Relaxed surfaces of InNbO4 (C2/m)

Miller indices refer to the conventional cell with roughly a = 12.8 Å, b = 3.9 Å, c = 6.8 Å, beta = 107.8°. A slab's termination, or an adsorbate's site, needn't be the most stable one. Unless it was free, the lattice is the bulk crystal's, which may come from another functional.

A (001) slab with H2O added as an adsorbate (H2In8Nb8O33), relaxed in r2SCAN with the first 24 atoms held:
51
Lattice="1.9451 6.6264 0 -7.7806 0 0 0 0 26.3439" pbc="T T F"
O -3.89 0.153 6.137
O 0 0.153 6.137
O -3.89 3.999 6.238
O 0 3.999 6.238
O -5.835 2.314 6.446
O -1.945 2.314 6.446
In -5.835 4.709 6.578
In -1.945 4.709 6.578
Nb -3.89 1.892 6.748
Nb 0 1.892 6.748
O -3.89 1.77 8.529
O 0 1.77 8.529
O -5.835 4.86 8.667
O -1.945 4.86 8.667
Nb -5.835 4.739 10.459
Nb -1.945 4.739 10.459
In -3.89 1.954 10.599
In 0 1.954 10.599
O -3.89 4.308 10.622
O 0 4.308 10.622
O -5.835 2.623 10.939
O -1.945 2.623 10.939
O -5.835 6.525 11.048
O -1.945 6.525 11.048
O -1.945 4.648 12.786
O -5.835 4.658 12.809
O -3.89 1.924 12.901
O 0.001 1.92 12.908
O -5.836 0.237 13.24
O -1.943 0.241 13.227
In -5.836 2.597 13.235
In -1.944 2.592 13.239
Nb -5.837 6.436 13.419
Nb -1.944 6.433 13.373
O -5.848 6.321 15.215
O -1.93 6.289 15.163
O -5.846 2.796 15.296
O -1.935 2.789 15.306
Nb -5.833 2.632 17.072
Nb -1.946 2.65 17.085
In -1.943 6.436 17.236
In -5.818 6.472 17.339
O -0.004 2.19 17.392
O -3.887 2.287 17.367
O -5.793 0.552 17.564
O -1.989 0.556 17.635
O -5.868 4.356 17.733
O -1.907 4.381 17.731
H 0.705 6.58 19.559
H -6.165 5.342 19.655
O 1.632 6.312 19.668

A (001) slab with H2O added as an adsorbate (H2In8Nb8O33), relaxed in r2SCAN with the first 24 atoms held:
51
Lattice="1.9451 6.6264 0 -7.7806 0 0 0 0 26.3439" pbc="T T F"
O -3.89 0.153 6.137
O 0 0.153 6.137
O -3.89 3.999 6.238
O 0 3.999 6.238
O -5.835 2.314 6.446
O -1.945 2.314 6.446
In -5.835 4.709 6.578
In -1.945 4.709 6.578
Nb -3.89 1.892 6.748
Nb 0 1.892 6.748
O -3.89 1.77 8.529
O 0 1.77 8.529
O -5.835 4.86 8.667
O -1.945 4.86 8.667
Nb -5.835 4.739 10.459
Nb -1.945 4.739 10.459
In -3.89 1.954 10.599
In 0 1.954 10.599
O -3.89 4.308 10.622
O 0 4.308 10.622
O -5.835 2.623 10.939
O -1.945 2.623 10.939
O -5.835 6.525 11.048
O -1.945 6.525 11.048
O -5.837 4.649 12.801
O -1.945 4.652 12.79
O -3.895 1.934 12.91
O 0.003 1.934 12.899
O -5.834 0.239 13.21
O -1.948 0.248 13.205
In -1.945 2.597 13.242
In -5.837 2.601 13.288
Nb -5.836 6.444 13.362
Nb -1.947 6.439 13.372
O -1.944 6.311 15.166
O -5.84 6.35 15.154
O -1.93 2.805 15.31
O -5.858 2.733 15.365
Nb -1.952 2.668 17.09
Nb -5.824 2.708 17.167
In -5.845 6.528 17.221
In -1.947 6.456 17.244
O -0.011 2.22 17.425
O -3.889 2.273 17.381
O -1.969 0.572 17.605
O -5.877 4.475 17.645
O -5.824 0.506 17.652
O -1.92 4.397 17.733
H -5.935 1.396 19.41
O -5.845 2.351 19.578
H -6.702 2.651 19.899

A (001) slab with NH3 added as an adsorbate (H3In8NNb8O32), relaxed in r2SCAN with the first 24 atoms held:
52
Lattice="1.9451 6.6264 0 -7.7806 0 0 0 0 26.3439" pbc="T T F"
O -3.89 0.153 6.137
O 0 0.153 6.137
O -3.89 3.999 6.238
O 0 3.999 6.238
O -5.835 2.314 6.446
O -1.945 2.314 6.446
In -5.835 4.709 6.578
In -1.945 4.709 6.578
Nb -3.89 1.892 6.748
Nb 0 1.892 6.748
O -3.89 1.77 8.529
O 0 1.77 8.529
O -5.835 4.86 8.667
O -1.945 4.86 8.667
Nb -5.835 4.739 10.459
Nb -1.945 4.739 10.459
In -3.89 1.954 10.599
In 0 1.954 10.599
O -3.89 4.308 10.622
O 0 4.308 10.622
O -5.835 2.623 10.939
O -1.945 2.623 10.939
O -5.835 6.525 11.048
O -1.945 6.525 11.048
O -1.945 4.648 12.78
O -5.836 4.661 12.816
O -3.89 1.923 12.901
O -0.001 1.917 12.908
O -5.836 0.238 13.234
O -1.944 0.241 13.242
In -5.837 2.598 13.229
In -1.943 2.592 13.238
Nb -5.835 6.437 13.432
Nb -1.947 6.432 13.37
O -5.832 6.331 15.23
O -1.949 6.276 15.16
O -5.86 2.783 15.288
O -1.922 2.82 15.302
Nb -5.835 2.636 17.065
Nb -1.949 2.658 17.079
In -1.941 6.428 17.226
O -0.005 2.198 17.417
O -3.888 2.323 17.365
In -5.842 6.473 17.367
O -5.78 0.561 17.599
O -2.002 0.581 17.592
O -5.879 4.353 17.725
O -1.908 4.384 17.763
N -5.834 6.458 19.704
H -5.917 5.48 19.953
H -6.906 0.202 20.056
H -0.778 0.351 20.083

A (001) slab with NH3 added as an adsorbate (H3In8NNb8O32), relaxed in r2SCAN with the first 24 atoms held:
52
Lattice="1.9451 6.6264 0 -7.7806 0 0 0 0 26.3439" pbc="T T F"
O -3.89 0.153 6.137
O 0 0.153 6.137
O -3.89 3.999 6.238
O 0 3.999 6.238
O -5.835 2.314 6.446
O -1.945 2.314 6.446
In -5.835 4.709 6.578
In -1.945 4.709 6.578
Nb -3.89 1.892 6.748
Nb 0 1.892 6.748
O -3.89 1.77 8.529
O 0 1.77 8.529
O -5.835 4.86 8.667
O -1.945 4.86 8.667
Nb -5.835 4.739 10.459
Nb -1.945 4.739 10.459
In -3.89 1.954 10.599
In 0 1.954 10.599
O -3.89 4.308 10.622
O 0 4.308 10.622
O -5.835 2.623 10.939
O -1.945 2.623 10.939
O -5.835 6.525 11.048
O -1.945 6.525 11.048
O -5.837 4.648 12.801
O -1.943 4.65 12.787
O -3.896 1.934 12.91
O 0.006 1.938 12.903
O -5.832 0.236 13.216
O -1.948 0.252 13.189
In -1.945 2.596 13.244
In -5.835 2.602 13.303
Nb -5.836 6.445 13.355
Nb -1.943 6.439 13.364
O -5.859 6.352 15.145
O -1.92 6.303 15.158
O -1.947 2.804 15.318
O -5.835 2.714 15.382
Nb -1.95 2.668 17.098
Nb -5.826 2.691 17.193
In -5.834 6.529 17.208
In -1.941 6.453 17.228
O -0.013 2.224 17.435
O -3.875 2.285 17.44
O -5.813 0.513 17.597
O -1.963 0.568 17.609
O -5.861 4.481 17.642
O -1.915 4.399 17.757
N -5.845 2.551 19.623
H -5.866 1.585 19.923
H -6.659 3.034 19.982
H -5.017 2.998 19.995
